Relaxed crystal structures

SrMgZn3Se5 (P213), relaxed in r2SCAN+rVV10:
{"group": "P2_13", "cell": {"a": 9.927}, "sites": [["Sr", "4a", 0.3902, 0.3902, 0.3902], ["Mg", "4a", 0.8228, 0.8228, 0.8228], ["Zn", "12b", 0.9709, 0.882, 0.1981], ["Se", "4a", 0.0624, 0.0624, 0.0624], ["Se", "4a", 0.6756, 0.6756, 0.6756], ["Se", "12b", 0.1382, 0.208, 0.4494]]}

SrCaZn3Se5 (P213), relaxed in r2SCAN+rVV10:
{"group": "P2_13", "cell": {"a": 10.058}, "sites": [["Sr", "4a", 0.385, 0.385, 0.385], ["Ca", "4a", 0.8602, 0.8602, 0.8602], ["Zn", "12b", 0.9821, 0.8601, 0.2036], ["Se", "4a", 0.0331, 0.0331, 0.0331], ["Se", "4a", 0.6944, 0.6944, 0.6944], ["Se", "12b", 0.1313, 0.1848, 0.4305]]}

KZn3InSe5 (P212121), relaxed in r2SCAN:
{"group": "P2_12_12_1", "cell": {"a": 10.12, "b": 9.993, "c": 9.988}, "sites": [["K", "4a", 0.3935, 0.3881, 0.39], ["Zn", "4a", 0.8281, 0.8233, 0.819], ["In", "4a", 0.9635, 0.8767, 0.1993], ["Zn", "4a", 0.1895, 0.9635, 0.8758], ["Zn", "4a", 0.8826, 0.2007, 0.9591], ["Se", "4a", 0.0642, 0.0705, 0.0587], ["Se", "4a", 0.6867, 0.6803, 0.6731], ["Se", "4a", 0.1452, 0.202, 0.462], ["Se", "4a", 0.4572, 0.1368, 0.2088], ["Se", "4a", 0.2172, 0.4582, 0.1326]]}

NaZn3GaSe5 (P212121), relaxed in r2SCAN:
{"group": "P2_12_12_1", "cell": {"a": 9.64, "b": 9.816, "c": 9.712}, "sites": [["Na", "4a", 0.393, 0.3854, 0.3842], ["Zn", "4a", 0.8229, 0.8264, 0.8225], ["Ga", "4a", 0.9655, 0.8837, 0.1978], ["Zn", "4a", 0.1972, 0.9581, 0.8744], ["Zn", "4a", 0.8811, 0.1993, 0.9611], ["Se", "4a", 0.0666, 0.0634, 0.0645], ["Se", "4a", 0.6792, 0.6771, 0.6788], ["Se", "4a", 0.1306, 0.2124, 0.4542], ["Se", "4a", 0.4599, 0.1308, 0.2027], ["Se", "4a", 0.2018, 0.4569, 0.1304]]}

NaZn2BeGaSe5 (P212121), relaxed in r2SCAN:
{"group": "P2_12_12_1", "cell": {"a": 9.427, "b": 9.648, "c": 9.561}, "sites": [["Na", "4a", 0.3967, 0.3884, 0.3862], ["Be", "4a", 0.8205, 0.8256, 0.8209], ["Ga", "4a", 0.9652, 0.8846, 0.1935], ["Zn", "4a", 0.1942, 0.9589, 0.8734], ["Zn", "4a", 0.8815, 0.1969, 0.961], ["Se", "4a", 0.0748, 0.0703, 0.0702], ["Se", "4a", 0.6852, 0.6848, 0.6862], ["Se", "4a", 0.1397, 0.2194, 0.467], ["Se", "4a", 0.4737, 0.1387, 0.2096], ["Se", "4a", 0.2071, 0.4687, 0.1365]]}

NaCdZn2AlSe5 (P212121), relaxed in r2SCAN:
{"group": "P2_12_12_1", "cell": {"a": 9.739, "b": 10.19, "c": 9.734}, "sites": [["Na", "4a", 0.3953, 0.3905, 0.3894], ["Zn", "4a", 0.8196, 0.8316, 0.8188], ["Al", "4a", 0.9646, 0.8849, 0.1995], ["Cd", "4a", 0.2028, 0.9558, 0.8674], ["Zn", "4a", 0.8863, 0.1925, 0.9659], ["Se", "4a", 0.0647, 0.062, 0.0766], ["Se", "4a", 0.6718, 0.6858, 0.6822], ["Se", "4a", 0.1251, 0.227, 0.4586], ["Se", "4a", 0.4701, 0.1384, 0.1888], ["Se", "4a", 0.2074, 0.4538, 0.1361]]}

NaCdZn2GaSe4S (P212121), relaxed in r2SCAN:
{"group": "P2_12_12_1", "cell": {"a": 9.721, "b": 10.108, "c": 9.665}, "sites": [["Na", "4a", 0.393, 0.3892, 0.3859], ["Zn", "4a", 0.8192, 0.8301, 0.8194], ["Ga", "4a", 0.9644, 0.8893, 0.1963], ["Cd", "4a", 0.1968, 0.9568, 0.8725], ["Zn", "4a", 0.8898, 0.1891, 0.969], ["S", "4a", 0.0565, 0.0575, 0.0718], ["Se", "4a", 0.6722, 0.6836, 0.6821], ["Se", "4a", 0.1238, 0.223, 0.4589], ["Se", "4a", 0.4706, 0.1398, 0.1877], ["Se", "4a", 0.2072, 0.4557, 0.1332]]}

NaZn3GaTeSe4 (P212121), relaxed in r2SCAN+rVV10:
{"group": "P2_12_12_1", "cell": {"a": 9.708, "b": 9.892, "c": 9.8}, "sites": [["Na", "4a", 0.3938, 0.3842, 0.3844], ["Zn", "4a", 0.8227, 0.8285, 0.8232], ["Ga", "4a", 0.9627, 0.8779, 0.2036], ["Zn", "4a", 0.205, 0.9561, 0.8664], ["Zn", "4a", 0.8756, 0.2066, 0.9579], ["Te", "4a", 0.0767, 0.0727, 0.0704], ["Se", "4a", 0.68, 0.6795, 0.6802], ["Se", "4a", 0.1311, 0.214, 0.4543], ["Se", "4a", 0.4608, 0.1285, 0.2044], ["Se", "4a", 0.2034, 0.455, 0.1282]]}
